Relaxed crystal structures

Cr3SeI7 (P3m1), relaxed in r2SCAN+rVV10:
{"group": "P3m1", "cell": {"a": 7.805, "c": 6.523}, "sites": [["Cr", "3d", 0.1601, 0.8399, 0], ["Se", "1a", 0, 0, 0.195], ["I", "1b", "1/3", "2/3", 0.7595], ["I", "3d", 0.4982, 0.5018, 0.2351], ["I", "3d", 0.8366, 0.1634, 0.7517]]}

K4CrSe2Cl3 (R-3m), relaxed in r2SCAN:
{"group": "R-3m", "cell": {"a": 4.058, "c": 56.889}, "sites": [["Cr", "3a", 0, 0, 0], ["Se", "6c", 0, 0, 0.3111], ["K", "6c", 0, 0, 0.3958], ["Cl", "6c", 0, 0, 0.0972], ["K", "6c", 0, 0, 0.2014], ["Cl", "3b", 0, 0, 0.5]]}
